Relaxed structures from a DFT study of the hcp Ru(0001) / 3.5 S atoms per nm² / hcp Ru(0001) junction

They can include metastable forms and reference structures, such as a clean host or a free molecule. Learned potentials proposed many of the starting structures, and made any amorphous part.

The stack (Ru88S2), relaxed in r2SCAN under constraints:
90
Lattice="8.1127 0 0 -4.0563 7.0258 0 0 0 33" pbc="T T F"
Ru 0 1.561 6.5
Ru 2.704 1.561 6.5
Ru 5.408 1.561 6.5
Ru -1.352 3.903 6.5
Ru 1.352 3.903 6.5
Ru 4.056 3.903 6.5
Ru -2.704 6.245 6.5
Ru 0 6.245 6.5
Ru 2.704 6.245 6.5
Ru 0 0 8.631
Ru 2.704 0 8.631
Ru 5.408 0 8.631
Ru -1.352 2.342 8.631
Ru 1.352 2.342 8.631
Ru 4.056 2.342 8.631
Ru -2.704 4.684 8.631
Ru 0 4.684 8.631
Ru 2.704 4.684 8.631
Ru 0 1.562 10.741
Ru 2.707 1.558 10.749
Ru 1.351 3.902 10.741
Ru 4.059 3.899 10.739
Ru -2.699 6.243 10.739
Ru 5.409 1.559 10.755
Ru -1.357 3.905 10.769
Ru 0 6.245 10.754
Ru 2.703 6.245 10.757
Ru 5.411 0 12.881
Ru 1.359 2.338 12.875
Ru 4.063 2.35 12.891
Ru -1.349 2.352 12.904
Ru -0.007 4.679 12.901
Ru 2.713 4.681 12.874
Ru 5.399 4.69 12.863
Ru -4.05 7.02 12.874
Ru -1.354 7.017 12.892
Ru 0.052 1.495 15.018
Ru 5.374 1.496 15.027
Ru 2.714 1.555 15.025
S -0.952 3.665 15.018
Ru 1.432 3.891 15.017
Ru 4.056 3.893 15.029
Ru -2.695 6.246 15.031
Ru 2.717 6.237 15.004
Ru 0.039 6.304 15.026
Ru -0.02 0.049 17.171
Ru 2.771 0.047 17.162
Ru -1.33 2.324 17.158
Ru 1.371 2.333 17.185
Ru 4.049 2.266 17.163
Ru 0.033 4.677 17.161
Ru 2.656 4.678 17.172
S 5.04 4.906 17.172
Ru 1.374 7.015 17.164
Ru 0.025 1.55 19.315
Ru 2.734 1.544 19.308
Ru 5.443 1.553 19.297
Ru -1.311 3.88 19.326
Ru 1.375 3.889 19.315
Ru 4.095 3.891 19.288
Ru -2.676 6.217 19.285
Ru 0.025 6.22 19.298
Ru 2.729 6.232 19.314
Ru -1.326 2.327 21.45
Ru 1.385 2.325 21.432
Ru 4.088 2.325 21.435
Ru -2.668 4.665 21.42
Ru 0.029 4.671 21.45
Ru 2.737 4.668 21.448
Ru -4.024 7.008 21.448
Ru -1.321 7.01 21.435
Ru 1.38 7.012 21.44
Ru 0.031 1.544 23.558
Ru 2.736 1.544 23.558
Ru 5.44 1.544 23.558
Ru -1.321 3.886 23.558
Ru 1.383 3.886 23.558
Ru 4.088 3.886 23.558
Ru -2.673 6.228 23.558
Ru 0.031 6.228 23.558
Ru 2.736 6.228 23.558
Ru -1.321 2.325 25.689
Ru 1.384 2.325 25.689
Ru 4.088 2.325 25.689
Ru -2.673 4.667 25.689
Ru 0.031 4.667 25.689
Ru 2.736 4.667 25.689
Ru -4.025 7.009 25.689
Ru -1.321 7.009 25.689
Ru 1.383 7.009 25.689

The stack (Ru88S2), relaxed in r2SCAN under constraints:
90
Lattice="8.1127 0 0 -4.0563 7.0258 0 0 0 33" pbc="T T F"
Ru 0 1.561 6.5
Ru 2.704 1.561 6.5
Ru 5.408 1.561 6.5
Ru -1.352 3.903 6.5
Ru 1.352 3.903 6.5
Ru 4.056 3.903 6.5
Ru -2.704 6.245 6.5
Ru 0 6.245 6.5
Ru 2.704 6.245 6.5
Ru 0 0 8.631
Ru 2.704 0 8.631
Ru 5.408 0 8.631
Ru -1.352 2.342 8.631
Ru 1.352 2.342 8.631
Ru 4.056 2.342 8.631
Ru -2.704 4.684 8.631
Ru 0 4.684 8.631
Ru 2.704 4.684 8.631
Ru 0.002 1.565 10.744
Ru 2.707 1.558 10.748
Ru 1.349 3.899 10.744
Ru 4.047 3.897 10.734
Ru -2.703 6.256 10.734
Ru 5.409 1.563 10.752
Ru -1.352 3.904 10.758
Ru -0.002 6.243 10.753
Ru 2.703 6.245 10.763
Ru 0.005 0.005 12.888
Ru 2.715 0.003 12.893
Ru 5.412 0 12.891
Ru 1.363 2.338 12.904
Ru 4.06 2.333 12.891
Ru 6.765 2.325 12.907
Ru 0.017 4.69 12.907
Ru 2.704 4.679 12.889
Ru 5.364 4.711 12.859
S -1.477 3.966 14.633
Ru 0.066 1.505 15.045
Ru 2.726 1.548 15.042
Ru 1.432 3.877 15.046
Ru 4.02 3.902 15.022
Ru 2.731 6.231 15.047
Ru -2.72 6.275 15.025
Ru 5.403 1.508 15.056
Ru 0.045 6.277 15.055
Ru -0.005 0.027 17.193
Ru 2.771 0.024 17.183
Ru -1.275 2.284 17.213
Ru 1.387 2.327 17.191
Ru 4.072 2.281 17.183
Ru 0.098 4.657 17.216
Ru 2.686 4.681 17.192
Ru 1.391 7.01 17.196
S -2.515 4.591 17.604
Ru 0.056 1.528 19.35
Ru 2.762 1.533 19.347
Ru 5.459 1.529 19.345
Ru 1.414 3.879 19.35
Ru 4.101 3.868 19.331
Ru -2.647 6.233 19.33
Ru 0.058 6.225 19.347
Ru 2.755 6.221 19.334
Ru -1.245 3.847 19.38
Ru -1.292 2.302 21.504
Ru 1.414 2.313 21.475
Ru 4.12 2.315 21.485
Ru -2.642 4.655 21.48
Ru 0.071 4.661 21.504
Ru 2.769 4.659 21.494
Ru -3.997 6.993 21.495
Ru -1.291 6.995 21.486
Ru 1.411 7 21.49
Ru 0.061 1.532 23.607
Ru 2.766 1.532 23.607
Ru 5.47 1.532 23.607
Ru -1.291 3.874 23.607
Ru 1.414 3.874 23.607
Ru 4.118 3.874 23.607
Ru -2.643 6.216 23.607
Ru 0.061 6.216 23.607
Ru 2.766 6.216 23.607
Ru -1.291 2.313 25.738
Ru 1.414 2.313 25.738
Ru 4.118 2.313 25.738
Ru -2.643 4.655 25.738
Ru 0.061 4.655 25.738
Ru 2.766 4.655 25.738
Ru -3.995 6.997 25.738
Ru -1.291 6.997 25.738
Ru 1.414 6.997 25.738

The stack (Ru88S2), relaxed in r2SCAN under constraints:
90
Lattice="8.1127 0 0 -4.0563 7.0258 0 0 0 33" pbc="T T F"
Ru 0 1.561 6.5
Ru 2.704 1.561 6.5
Ru 5.408 1.561 6.5
Ru -1.352 3.903 6.5
Ru 1.352 3.903 6.5
Ru 4.056 3.903 6.5
Ru -2.704 6.245 6.5
Ru 0 6.245 6.5
Ru 2.704 6.245 6.5
Ru 0 0 8.631
Ru 2.704 0 8.631
Ru 5.408 0 8.631
Ru -1.352 2.342 8.631
Ru 1.352 2.342 8.631
Ru 4.056 2.342 8.631
Ru -2.704 4.684 8.631
Ru 0 4.684 8.631
Ru 2.704 4.684 8.631
Ru -0.005 1.561 10.747
Ru 2.703 1.563 10.739
Ru -1.355 3.899 10.745
Ru -2.708 6.242 10.741
Ru 5.41 1.565 10.762
Ru 1.351 3.901 10.752
Ru 4.056 3.901 10.759
Ru 0.002 6.245 10.753
Ru 2.703 6.245 10.768
Ru 0.007 0.005 12.893
Ru 2.705 0.001 12.873
Ru 5.409 0.003 12.894
Ru 1.349 2.339 12.895
Ru 4.054 2.338 12.902
Ru -1.35 2.352 12.918
Ru -0.003 4.682 12.892
Ru 2.701 4.679 12.896
Ru 5.404 4.685 12.895
Ru 2.698 1.55 15.011
Ru -0.007 1.563 15.045
Ru 5.416 1.589 15.029
Ru -1.376 3.929 14.99
Ru 1.338 3.897 15.021
Ru 4.063 3.903 14.998
Ru -2.698 6.234 14.977
Ru 0.002 6.235 15.008
Ru 2.715 6.23 15.01
Ru 3.985 2.329 17.14
Ru 2.674 4.668 17.143
Ru 2.764 0.037 17.157
S 6.902 1.771 17.228
Ru 1.444 2.353 17.163
Ru 0.076 4.702 17.167
Ru 4.109 6.903 17.156
Ru 1.353 6.97 17.152
S -2.334 4.832 17.48
Ru 0.055 1.55 19.311
Ru 2.755 1.571 19.319
Ru 5.473 1.591 19.272
Ru 1.395 3.906 19.32
Ru 4.125 3.911 19.285
Ru 2.749 6.238 19.321
Ru 0.061 6.254 19.336
Ru -1.258 3.924 19.398
Ru -2.641 6.264 19.352
Ru -1.29 2.344 21.45
Ru 4.121 2.358 21.44
Ru 2.771 4.692 21.445
Ru 0.05 0.007 21.469
Ru 2.769 0.018 21.466
Ru 5.469 0.014 21.456
Ru 1.416 2.35 21.458
Ru -2.649 4.687 21.464
Ru 0.071 4.695 21.478
Ru 0.062 1.571 23.575
Ru 2.766 1.571 23.575
Ru 5.47 1.571 23.575
Ru -1.29 3.913 23.575
Ru 1.414 3.913 23.575
Ru 4.118 3.913 23.575
Ru -2.643 6.255 23.575
Ru 0.062 6.255 23.575
Ru 2.766 6.255 23.575
Ru 0.062 0.01 25.706
Ru 2.766 0.01 25.706
Ru 5.47 0.01 25.706
Ru -1.29 2.352 25.706
Ru 1.414 2.352 25.706
Ru 4.118 2.352 25.706
Ru -2.643 4.694 25.706
Ru 0.062 4.694 25.706
Ru 2.766 4.694 25.706

The stack (Ru88S2), relaxed in r2SCAN under constraints:
90
Lattice="8.1127 0 0 -4.0563 7.0258 0 0 0 33" pbc="T T F"
Ru 0 1.561 6.5
Ru 2.704 1.561 6.5
Ru 5.408 1.561 6.5
Ru -1.352 3.903 6.5
Ru 1.352 3.903 6.5
Ru 4.056 3.903 6.5
Ru -2.704 6.245 6.5
Ru 0 6.245 6.5
Ru 2.704 6.245 6.5
Ru 0 0 8.631
Ru 2.704 0 8.631
Ru 5.408 0 8.631
Ru -1.352 2.342 8.631
Ru 1.352 2.342 8.631
Ru 4.056 2.342 8.631
Ru -2.704 4.684 8.631
Ru 0 4.684 8.631
Ru 2.704 4.684 8.631
Ru 0.001 1.563 10.748
Ru 1.35 3.901 10.748
Ru 4.047 3.898 10.736
Ru -2.703 6.255 10.736
Ru 2.708 1.558 10.757
Ru 5.408 1.559 10.755
Ru -1.352 3.902 10.762
Ru 0 6.245 10.754
Ru 2.701 6.246 10.767
Ru 0.008 0.001 12.894
Ru 1.357 2.34 12.898
Ru 4.061 2.337 12.898
Ru 6.762 2.326 12.908
Ru 0.014 4.691 12.907
Ru 2.708 4.676 12.895
Ru 5.372 4.706 12.861
Ru -1.346 7.025 12.899
Ru 1.356 7.024 12.917
S -1.457 3.959 14.658
Ru 0.053 1.506 15.032
Ru 5.39 1.518 15.045
Ru 2.719 1.552 15.029
Ru 1.425 3.885 15.032
Ru 4.016 3.902 15.009
Ru 2.732 6.229 15.034
Ru -2.723 6.277 15.009
Ru 0.028 6.281 15.044
Ru -0.017 0.066 17.211
Ru 2.772 0.068 17.205
Ru 1.358 2.338 17.186
Ru 4.029 2.25 17.203
Ru 2.64 4.665 17.211
Ru 1.379 7.014 17.231
Ru 6.819 2.229 17.251
Ru 0.131 4.692 17.251
S -2.572 4.603 17.639
Ru 1.382 0.764 19.395
Ru 4.072 0.774 19.401
Ru 6.801 0.772 19.377
Ru 0.028 3.109 19.393
Ru 2.736 3.109 19.396
Ru 5.44 3.078 19.417
Ru 1.381 5.437 19.377
Ru 4.087 5.449 19.376
Ru -1.298 5.462 19.415
Ru -1.319 2.323 21.534
Ru 1.376 2.329 21.501
Ru 4.082 2.322 21.531
Ru -2.673 4.667 21.529
Ru 0.032 4.667 21.534
Ru 2.74 4.669 21.517
Ru -4.024 7.005 21.517
Ru -1.323 7.014 21.53
Ru 1.386 7.008 21.515
Ru 1.383 0.764 23.643
Ru 4.087 0.764 23.643
Ru 6.791 0.764 23.643
Ru 0.031 3.106 23.643
Ru 2.735 3.106 23.643
Ru 5.439 3.106 23.643
Ru -1.321 5.448 23.643
Ru 1.383 5.448 23.643
Ru 4.087 5.448 23.643
Ru -1.321 2.325 25.774
Ru 1.383 2.325 25.774
Ru 4.087 2.325 25.774
Ru -2.673 4.667 25.774
Ru 0.031 4.667 25.774
Ru 2.735 4.667 25.774
Ru -4.026 7.009 25.774
Ru -1.321 7.009 25.774
Ru 1.383 7.009 25.774

The stack (Ru88S2), relaxed in r2SCAN under constraints:
90
Lattice="8.1127 0 0 -4.0563 7.0258 0 0 0 33" pbc="T T F"
Ru 0 1.561 6.5
Ru 2.704 1.561 6.5
Ru 5.408 1.561 6.5
Ru -1.352 3.903 6.5
Ru 1.352 3.903 6.5
Ru 4.056 3.903 6.5
Ru -2.704 6.245 6.5
Ru 0 6.245 6.5
Ru 2.704 6.245 6.5
Ru 0 0 8.631
Ru 2.704 0 8.631
Ru 5.408 0 8.631
Ru -1.352 2.342 8.631
Ru 1.352 2.342 8.631
Ru 4.056 2.342 8.631
Ru -2.704 4.684 8.631
Ru 0 4.684 8.631
Ru 2.704 4.684 8.631
Ru 0.005 1.558 10.743
Ru 5.406 1.559 10.74
Ru -1.353 3.903 10.745
Ru 4.054 3.903 10.74
Ru -2.703 6.25 10.744
Ru 2.711 1.565 10.773
Ru 1.347 3.905 10.757
Ru -0.002 6.24 10.757
Ru 2.701 6.243 10.76
Ru 0.015 0.009 12.874
Ru 2.705 -0.001 12.88
Ru 5.399 0.008 12.898
Ru 1.351 2.345 12.878
Ru 4.059 2.345 12.882
Ru 6.76 2.314 12.857
Ru -0.001 4.684 12.899
Ru 2.706 4.673 12.897
Ru 5.384 4.698 12.859
S -1.455 3.839 14.636
Ru 5.38 1.465 15.023
Ru 3.956 3.928 15.023
Ru 2.708 6.25 15.044
Ru 0.057 1.486 15.071
Ru 2.729 1.574 15.089
Ru 1.447 3.901 15.064
Ru -2.741 6.33 15.07
Ru 0.047 6.328 15.063
Ru 4.034 0.742 17.242
Ru 1.368 0.788 17.246
Ru 6.81 0.754 17.23
Ru 2.662 3.121 17.242
Ru 1.355 5.465 17.241
Ru 4.059 5.517 17.23
Ru 0.071 3.138 17.265
Ru -1.303 5.513 17.265
S 5.543 3.196 17.617
Ru 0.026 1.573 19.376
Ru 2.729 1.576 19.377
Ru 5.438 1.562 19.366
Ru -1.285 3.942 19.413
Ru 1.379 3.912 19.379
Ru 4.073 3.927 19.368
Ru -2.68 6.261 19.375
Ru 0.022 6.263 19.38
Ru 2.73 6.26 19.358
Ru 1.379 0.794 21.518
Ru 4.086 0.799 21.526
Ru 6.791 0.795 21.52
Ru 0.04 3.133 21.538
Ru 2.737 3.137 21.526
Ru 5.439 3.138 21.512
Ru -1.323 5.491 21.538
Ru 1.385 5.481 21.507
Ru 4.086 5.481 21.52
Ru 0.03 1.578 23.643
Ru 2.735 1.578 23.643
Ru 5.439 1.578 23.643
Ru -1.322 3.92 23.643
Ru 1.382 3.92 23.643
Ru 4.087 3.92 23.643
Ru -2.674 6.262 23.643
Ru 0.03 6.262 23.643
Ru 2.735 6.262 23.643
Ru 1.382 0.797 25.774
Ru 4.087 0.797 25.774
Ru 6.791 0.797 25.774
Ru 0.03 3.139 25.774
Ru 2.735 3.139 25.774
Ru 5.439 3.139 25.774
Ru -1.322 5.481 25.774
Ru 1.382 5.481 25.774
Ru 4.087 5.481 25.774

The stack (Ru89S2), relaxed in r2SCAN under constraints:
91
Lattice="8.1127 0 0 -4.0563 7.0258 0 0 0 33" pbc="T T F"
Ru 0 1.561 6.5
Ru 2.704 1.561 6.5
Ru 5.408 1.561 6.5
Ru -1.352 3.903 6.5
Ru 1.352 3.903 6.5
Ru 4.056 3.903 6.5
Ru -2.704 6.245 6.5
Ru 0 6.245 6.5
Ru 2.704 6.245 6.5
Ru 0 0 8.631
Ru 2.704 0 8.631
Ru 5.408 0 8.631
Ru -1.352 2.342 8.631
Ru 1.352 2.342 8.631
Ru 4.056 2.342 8.631
Ru -2.704 4.684 8.631
Ru 0 4.684 8.631
Ru 2.704 4.684 8.631
Ru 2.685 1.549 10.737
Ru 0.016 1.55 10.733
Ru -1.353 3.917 10.738
Ru 4.059 3.912 10.739
Ru 5.408 1.555 10.754
Ru 1.347 3.903 10.752
Ru -2.705 6.24 10.758
Ru 0.001 6.253 10.754
Ru 2.704 6.251 10.754
Ru -1.275 2.378 12.848
Ru 3.977 2.364 12.848
Ru 0.004 0.003 12.917
Ru 2.695 0.003 12.927
Ru 1.344 2.329 12.915
Ru -2.705 4.697 12.904
Ru 0.006 4.691 12.907
Ru 2.694 4.664 12.885
Ru 1.346 7.011 12.893
S 5.409 2.186 14.516
Ru 2.774 6.145 14.961
Ru -0.064 6.21 15.009
Ru 0.025 1.562 15.118
Ru 2.636 1.552 15.124
Ru 1.346 3.914 15.092
Ru 4.019 3.925 15.108
Ru -1.315 3.958 15.11
Ru -2.708 6.241 15.089
Ru 5.579 0.803 16.189
Ru 0.025 0.045 17.261
Ru 2.636 0.055 17.254
Ru 1.348 2.391 17.289
Ru -2.711 4.718 17.286
Ru -0.037 4.708 17.271
Ru 2.741 4.674 17.268
Ru 3.992 2.422 17.369
Ru -1.282 2.488 17.417
S 1.353 6.447 17.862
Ru 0.003 1.603 19.461
Ru 2.695 1.604 19.451
Ru 5.402 1.622 19.485
Ru 1.352 3.936 19.475
Ru 4.062 3.941 19.471
Ru -1.362 3.968 19.493
Ru -2.712 6.303 19.464
Ru -0.08 6.269 19.53
Ru 2.781 6.255 19.531
Ru 0.016 0.057 21.646
Ru 2.685 0.058 21.641
Ru 5.408 0.052 21.624
Ru -1.353 2.381 21.624
Ru 1.351 2.392 21.621
Ru 4.057 2.38 21.625
Ru -2.709 4.729 21.626
Ru 0.002 4.72 21.639
Ru 2.703 4.715 21.641
Ru 0 1.607 23.748
Ru 2.704 1.607 23.748
Ru 5.408 1.607 23.748
Ru -1.352 3.949 23.748
Ru 1.352 3.949 23.748
Ru 4.056 3.949 23.748
Ru -2.705 6.291 23.748
Ru 0 6.291 23.748
Ru 2.704 6.291 23.748
Ru 0 0.045 25.879
Ru 2.704 0.045 25.879
Ru 5.408 0.045 25.879
Ru -1.352 2.387 25.879
Ru 1.352 2.387 25.879
Ru 4.056 2.387 25.879
Ru -2.705 4.729 25.879
Ru 0 4.729 25.879
Ru 2.704 4.729 25.879

The stack (Ru89S2), relaxed in r2SCAN under constraints:
91
Lattice="8.1127 0 0 -4.0563 7.0258 0 0 0 33" pbc="T T F"
Ru 0 1.561 6.5
Ru 2.704 1.561 6.5
Ru 5.408 1.561 6.5
Ru -1.352 3.903 6.5
Ru 1.352 3.903 6.5
Ru 4.056 3.903 6.5
Ru -2.704 6.245 6.5
Ru 0 6.245 6.5
Ru 2.704 6.245 6.5
Ru 0 0 8.631
Ru 2.704 0 8.631
Ru 5.408 0 8.631
Ru -1.352 2.342 8.631
Ru 1.352 2.342 8.631
Ru 4.056 2.342 8.631
Ru -2.704 4.684 8.631
Ru 0 4.684 8.631
Ru 2.704 4.684 8.631
Ru -0.031 1.539 10.722
Ru 5.44 1.539 10.721
Ru 2.704 1.559 10.743
Ru 1.345 3.922 10.74
Ru 4.064 3.922 10.74
Ru -1.352 3.907 10.759
Ru 2.704 6.234 10.761
Ru -2.704 6.257 10.756
Ru 0 6.257 10.756
Ru 1.212 2.366 12.807
Ru 4.197 2.366 12.807
Ru 6.761 2.331 12.936
Ru -2.688 4.721 12.924
Ru -0.016 4.721 12.924
Ru 2.704 4.693 12.917
Ru -4.056 7.024 12.942
Ru -1.352 7.022 12.862
Ru 1.352 7.024 12.942
S 2.705 2.513 14.348
Ru -0.096 1.529 15.116
Ru 5.505 1.529 15.116
Ru -1.352 3.902 15.113
Ru 2.705 6.235 15.118
Ru -2.705 6.263 15.1
Ru 0.002 6.263 15.1
Ru 1.255 3.963 15.158
Ru 4.154 3.963 15.158
S 2.705 1.016 15.775
Ru 1.328 2.265 17.278
Ru 4.081 2.265 17.278
Ru 6.761 2.287 17.289
Ru 0.011 4.614 17.316
Ru 2.705 4.615 17.293
Ru 5.398 4.614 17.316
Ru 1.374 6.96 17.289
Ru 4.035 6.96 17.289
Ru -1.352 6.79 17.501
Ru -0.005 1.478 19.429
Ru 5.414 1.478 19.429
Ru -1.352 3.812 19.446
Ru 1.361 3.815 19.44
Ru 4.048 3.815 19.44
Ru 2.705 6.168 19.44
Ru 2.705 1.481 19.454
Ru -2.75 6.144 19.494
Ru 0.047 6.144 19.493
Ru 1.35 2.257 21.587
Ru 4.06 2.257 21.587
Ru 6.761 2.257 21.594
Ru 0.003 4.59 21.595
Ru 2.705 4.594 21.591
Ru 5.407 4.59 21.595
Ru -1.352 6.939 21.598
Ru 1.36 6.946 21.6
Ru 4.05 6.946 21.6
Ru 0.001 1.474 23.713
Ru 2.705 1.474 23.713
Ru 5.409 1.474 23.713
Ru -1.351 3.816 23.713
Ru 1.353 3.816 23.713
Ru 4.057 3.816 23.713
Ru -2.704 6.158 23.713
Ru 0.001 6.158 23.713
Ru 2.705 6.158 23.713
Ru 1.353 2.255 25.844
Ru 4.057 2.255 25.844
Ru 6.761 2.255 25.844
Ru 0.001 4.597 25.844
Ru 2.705 4.597 25.844
Ru 5.409 4.597 25.844
Ru -1.351 6.938 25.844
Ru 1.353 6.938 25.844
Ru 4.057 6.938 25.844

The stack (Ru89S2), relaxed in r2SCAN under constraints:
91
Lattice="8.1127 0 0 -4.0563 7.0258 0 0 0 33" pbc="T T F"
Ru 0 1.561 6.5
Ru 2.704 1.561 6.5
Ru 5.408 1.561 6.5
Ru -1.352 3.903 6.5
Ru 1.352 3.903 6.5
Ru 4.056 3.903 6.5
Ru -2.704 6.245 6.5
Ru 0 6.245 6.5
Ru 2.704 6.245 6.5
Ru 0 0 8.631
Ru 2.704 0 8.631
Ru 5.408 0 8.631
Ru -1.352 2.342 8.631
Ru 1.352 2.342 8.631
Ru 4.056 2.342 8.631
Ru -2.704 4.684 8.631
Ru 0 4.684 8.631
Ru 2.704 4.684 8.631
Ru 2.701 1.559 10.745
Ru -1.351 3.903 10.748
Ru 0.001 1.563 10.754
Ru 5.409 1.56 10.755
Ru 1.346 3.903 10.761
Ru 4.055 3.904 10.756
Ru -2.702 6.245 10.753
Ru -0.003 6.24 10.761
Ru 2.705 6.246 10.758
Ru 0.004 0.003 12.892
Ru 2.707 0.005 12.899
Ru -1.341 2.346 12.893
Ru 1.357 2.344 12.9
Ru 4.049 2.338 12.89
Ru -2.696 4.695 12.894
Ru -0.009 4.679 12.924
Ru 2.687 4.695 12.881
Ru 1.353 7.007 12.881
Ru 5.452 1.511 14.971
Ru 0.008 1.574 15.035
Ru 2.69 1.553 14.981
Ru -1.337 3.912 15.02
Ru 1.356 3.913 15.039
Ru 4.035 3.965 14.971
Ru -2.689 6.246 15.036
Ru 0.01 6.244 15.04
Ru 2.703 6.244 15.034
S 4.821 2.784 16.678
Ru 1.269 2.41 17.158
Ru 2.647 4.795 17.249
Ru -1.336 6.921 17.159
Ru 1.42 6.923 17.246
Ru 4.037 7.016 17.208
Ru -1.259 2.281 17.338
Ru 0.026 4.702 17.283
Ru -2.712 4.796 17.338
S 3.297 1.904 17.828
Ru 4.088 0.732 19.535
Ru 1.351 0.783 19.489
Ru 6.767 0.78 19.467
Ru 0.001 3.118 19.471
Ru 5.438 3.141 19.526
Ru 2.675 3.178 19.534
Ru -1.357 5.471 19.471
Ru 1.364 5.474 19.472
Ru 4.056 5.474 19.466
Ru 0.019 0.013 21.594
Ru 2.708 0 21.62
Ru -1.346 2.347 21.617
Ru 1.354 2.348 21.62
Ru 4.073 2.354 21.62
Ru -2.699 4.689 21.616
Ru 0.01 4.691 21.62
Ru 2.715 4.711 21.631
Ru 1.38 7.023 21.631
Ru 1.364 0.79 23.736
Ru 4.069 0.79 23.736
Ru 6.773 0.79 23.736
Ru 0.012 3.132 23.736
Ru 2.716 3.132 23.736
Ru 5.421 3.132 23.736
Ru -1.34 5.474 23.736
Ru 1.364 5.474 23.736
Ru 4.069 5.474 23.736
Ru 0.012 0.009 25.867
Ru 2.716 0.009 25.867
Ru 5.421 0.009 25.867
Ru -1.34 2.351 25.867
Ru 1.364 2.351 25.867
Ru 4.069 2.351 25.867
Ru -2.692 4.693 25.867
Ru 0.012 4.693 25.867
Ru 2.716 4.693 25.867

The stack (Ru87S2), relaxed in r2SCAN under constraints:
89
Lattice="8.1127 0 0 -4.0563 7.0258 0 0 0 33" pbc="T T F"
Ru 0 1.561 6.5
Ru 2.704 1.561 6.5
Ru 5.408 1.561 6.5
Ru -1.352 3.903 6.5
Ru 1.352 3.903 6.5
Ru 4.056 3.903 6.5
Ru -2.704 6.245 6.5
Ru 0 6.245 6.5
Ru 2.704 6.245 6.5
Ru 0 0 8.631
Ru 2.704 0 8.631
Ru 5.408 0 8.631
Ru -1.352 2.342 8.631
Ru 1.352 2.342 8.631
Ru 4.056 2.342 8.631
Ru -2.704 4.684 8.631
Ru 0 4.684 8.631
Ru 2.704 4.684 8.631
Ru 0.001 1.568 10.736
Ru 2.712 1.565 10.746
Ru -1.355 3.9 10.728
Ru -2.697 6.241 10.735
Ru 2.698 6.24 10.746
Ru 5.408 1.554 10.761
Ru 1.346 3.901 10.765
Ru 4.051 3.905 10.762
Ru -0.005 6.239 10.766
Ru 0.003 0.001 12.843
Ru 2.705 0.012 12.854
Ru 5.394 0.014 12.877
Ru -1.331 2.348 12.862
Ru 1.363 2.337 12.852
Ru 4.055 2.341 12.874
Ru -2.688 4.697 12.861
Ru 0.026 4.699 12.94
Ru 2.709 4.664 12.878
S 2.334 1.341 14.916
Ru -0.05 1.555 15.01
Ru 5.459 1.612 15.023
Ru -1.441 3.85 15.006
Ru 4.124 3.918 15.023
S 0.851 5.178 14.973
Ru -2.736 6.201 15.011
Ru 2.783 6.289 15.02
Ru 0.067 4.723 17.037
Ru 2.752 0.048 17.134
Ru 5.423 0.042 17.148
Ru 1.414 2.361 17.137
Ru 2.746 4.679 17.149
Ru 0.036 0.022 17.17
Ru -1.294 2.371 17.155
Ru 4.095 2.367 17.164
Ru -2.652 4.721 17.154
Ru 5.452 1.58 19.247
Ru 1.376 3.919 19.227
Ru 4.095 3.932 19.245
Ru 0.026 6.257 19.226
Ru 0.044 1.591 19.264
Ru 2.742 1.583 19.253
Ru -1.315 3.924 19.277
Ru -2.656 6.267 19.264
Ru 2.735 6.263 19.262
Ru 0.033 0.02 21.399
Ru 2.747 0.024 21.403
Ru 5.44 0.02 21.381
Ru -1.316 2.363 21.405
Ru 1.393 2.368 21.403
Ru 4.091 2.363 21.38
Ru -2.668 4.706 21.405
Ru 0.042 4.71 21.397
Ru 2.738 4.702 21.382
Ru 0.033 1.58 23.517
Ru 2.737 1.58 23.517
Ru 5.441 1.58 23.517
Ru -1.319 3.922 23.517
Ru 1.385 3.922 23.517
Ru 4.089 3.922 23.517
Ru -2.671 6.264 23.517
Ru 0.033 6.264 23.517
Ru 2.737 6.264 23.517
Ru 0.033 0.019 25.648
Ru 2.737 0.019 25.648
Ru 5.441 0.019 25.648
Ru -1.319 2.361 25.648
Ru 1.385 2.361 25.648
Ru 4.089 2.361 25.648
Ru -2.671 4.702 25.648
Ru 0.033 4.702 25.648
Ru 2.737 4.702 25.648
